Relaxed structures: Fr2NiCl6

One point defect at a time was put into Fr2NiCl6: Cl vacancy; Cl-on-Ni antisite; Cu interstitial. The perfect cell has 36 atoms. Its lattice was held, and the atoms relaxed.

Fr2NiCl6 (Fm-3m), relaxed in r2SCAN:
{"group": "Fm-3m", "cell": {"a": 10.436}, "sites": [["Cl", "24e", 0, 0, 0.2146], ["Fr", "8c", 0.25, 0.25, 0.25], ["Ni", "4a", 0, 0, 0]]}

Fr2NiCl6 (Fm-3m), relaxed in PBEsol:
{"group": "Fm-3m", "cell": {"a": 10.28}, "sites": [["Cl", "24e", 0, 0, 0.2159], ["Fr", "8c", 0.25, 0.25, 0.25], ["Ni", "4a", 0, 0, 0]]}

Fr2NiCl6 (Fm-3m), relaxed in r2SCAN+rVV10:
{"group": "Fm-3m", "cell": {"a": 10.234}, "sites": [["Cl", "24e", 0, 0, 0.2187], ["Fr", "8c", 0.25, 0.25, 0.25], ["Ni", "4a", 0, 0, 0]]}

A neutral Cl vacancy in Fr2NiCl6 (Fm-3m), 36-atom cell, spin-polarized, relaxed in r2SCAN:
{"group": "P4mm", "cell": {"a": 10.436, "c": 10.436}, "sites": [["Cl", "1a", 0, 0, 0.2137], ["Cl", "1a", 0, 0, 0.7844], ["Cl", "1b", 0.5, 0.5, 0.2399], ["Cl", "2c", 0, 0.5, 0.2867], ["Cl", "2c", 0, 0.5, 0.7159], ["Cl", "4e", 0, 0.2145, 0.9994], ["Cl", "4e", 0, 0.2854, 0.5002], ["Cl", "4f", 0.2147, 0.5, 0.5012], ["Cl", "4f", 0.2891, 0.5, 0.9905], ["Fr", "4d", 0.247, 0.247, 0.7494], ["Fr", "4d", 0.253, 0.253, 0.2475], ["Ni", "1a", 0, 0, 0.9997], ["Ni", "1b", 0.5, 0.5, 0.0176], ["Ni", "2c", 0, 0.5, 0.5012]]}

A neutral Cl vacancy in Fr2NiCl6 (Fm-3m), 36-atom cell, spin-polarized, relaxed in PBEsol:
{"group": "P4mm", "cell": {"a": 10.28, "c": 10.28}, "sites": [["Cl", "1a", 0, 0, 0.2146], ["Cl", "1a", 0, 0, 0.7828], ["Cl", "1b", 0.5, 0.5, 0.2407], ["Cl", "2c", 0, 0.5, 0.2852], ["Cl", "2c", 0, 0.5, 0.7169], ["Cl", "4e", 0, 0.2158, 0.9991], ["Cl", "4e", 0, 0.2841, 0.5001], ["Cl", "4f", 0.2161, 0.5, 0.5008], ["Cl", "4f", 0.2883, 0.5, 0.9917], ["Fr", "4d", 0.2477, 0.2477, 0.7494], ["Fr", "4d", 0.2521, 0.2521, 0.2478], ["Ni", "1a", 0, 0, 0.9991], ["Ni", "1b", 0.5, 0.5, 0.0174], ["Ni", "2c", 0, 0.5, 0.501]]}

A neutral Cl vacancy in Fr2NiCl6 (Fm-3m), 36-atom cell, spin-polarized, relaxed in r2SCAN+rVV10:
{"group": "P4mm", "cell": {"a": 10.234, "c": 10.234}, "sites": [["Cl", "1a", 0, 0, 0.218], ["Cl", "1a", 0, 0, 0.7804], ["Cl", "1b", 0.5, 0.5, 0.2451], ["Cl", "2c", 0, 0.5, 0.2821], ["Cl", "2c", 0, 0.5, 0.7192], ["Cl", "4e", 0, 0.2187, 0.9996], ["Cl", "4e", 0, 0.2814, 0.4995], ["Cl", "4f", 0.2186, 0.5, 0.5003], ["Cl", "4f", 0.2852, 0.5, 0.9917], ["Fr", "4d", 0.2477, 0.2477, 0.749], ["Fr", "4d", 0.2529, 0.2529, 0.2474], ["Ni", "1a", 0, 0, 0.9998], ["Ni", "1b", 0.5, 0.5, 0.0188], ["Ni", "2c", 0, 0.5, 0.5005]]}

A neutral Cl-on-Ni antisite in Fr2NiCl6 (Fm-3m), 36-atom cell, relaxed in r2SCAN:
{"group": "Pm-3m", "cell": {"a": 10.436}, "sites": [["Cl", "1a", 0, 0, 0], ["Cl", "6e", 0, 0, 0.2347], ["Cl", "6f", 0.2146, 0.5, 0.5], ["Cl", "12h", 0, 0.2846, 0.5], ["Fr", "8g", 0.2525, 0.2525, 0.2525], ["Ni", "3c", 0, 0.5, 0.5]]}

A neutral Cl-on-Ni antisite in Fr2NiCl6 (Fm-3m), 36-atom cell, relaxed in PBEsol:
{"group": "Pm-3m", "cell": {"a": 10.28}, "sites": [["Cl", "1a", 0, 0, 0], ["Cl", "6e", 0, 0, 0.2338], ["Cl", "6f", 0.216, 0.5, 0.5], ["Cl", "12h", 0, 0.2831, 0.5], ["Fr", "8g", 0.2526, 0.2526, 0.2526], ["Ni", "3c", 0, 0.5, 0.5]]}

A neutral Cl-on-Ni antisite in Fr2NiCl6 (Fm-3m), 36-atom cell, relaxed in r2SCAN+rVV10:
{"group": "Pm-3m", "cell": {"a": 10.234}, "sites": [["Cl", "1a", 0, 0, 0], ["Cl", "6e", 0, 0, 0.2389], ["Cl", "6f", 0.2188, 0.5, 0.5], ["Cl", "12h", 0, 0.2803, 0.5], ["Fr", "8g", 0.2524, 0.2524, 0.2524], ["Ni", "3c", 0, 0.5, 0.5]]}

A neutral Cu interstitial in Fr2NiCl6 (Fm-3m), 36-atom cell, spin-polarized, relaxed in r2SCAN (doubtful):
{"group": "Pm-3m", "cell": {"a": 10.436}, "sites": [["Cl", "6e", 0, 0, 0.2145], ["Cl", "6f", 0.2701, 0.5, 0.5], ["Cl", "12h", 0, 0.2888, 0.5], ["Cu", "1b", 0.5, 0.5, 0.5], ["Fr", "8g", 0.2496, 0.2496, 0.2496], ["Ni", "1a", 0, 0, 0], ["Ni", "3c", 0, 0.5, 0.5]]}

A neutral Cu interstitial in Fr2NiCl6 (Fm-3m), 36-atom cell, spin-polarized, relaxed in PBEsol:
{"group": "Pm-3m", "cell": {"a": 10.28}, "sites": [["Cl", "6e", 0, 0, 0.2159], ["Cl", "6f", 0.2676, 0.5, 0.5], ["Cl", "12h", 0, 0.2881, 0.5], ["Cu", "1b", 0.5, 0.5, 0.5], ["Fr", "8g", 0.2492, 0.2492, 0.2492], ["Ni", "1a", 0, 0, 0], ["Ni", "3c", 0, 0.5, 0.5]]}

A neutral Cu interstitial in Fr2NiCl6 (Fm-3m), 36-atom cell, spin-polarized, relaxed in r2SCAN+rVV10 (doubtful):
{"group": "Pm-3m", "cell": {"a": 10.234}, "sites": [["Cl", "6e", 0, 0, 0.2187], ["Cl", "6f", 0.2661, 0.5, 0.5], ["Cl", "12h", 0, 0.2844, 0.5], ["Cu", "1b", 0.5, 0.5, 0.5], ["Fr", "8g", 0.2491, 0.2491, 0.2491], ["Ni", "1a", 0, 0, 0], ["Ni", "3c", 0, 0.5, 0.5]]}
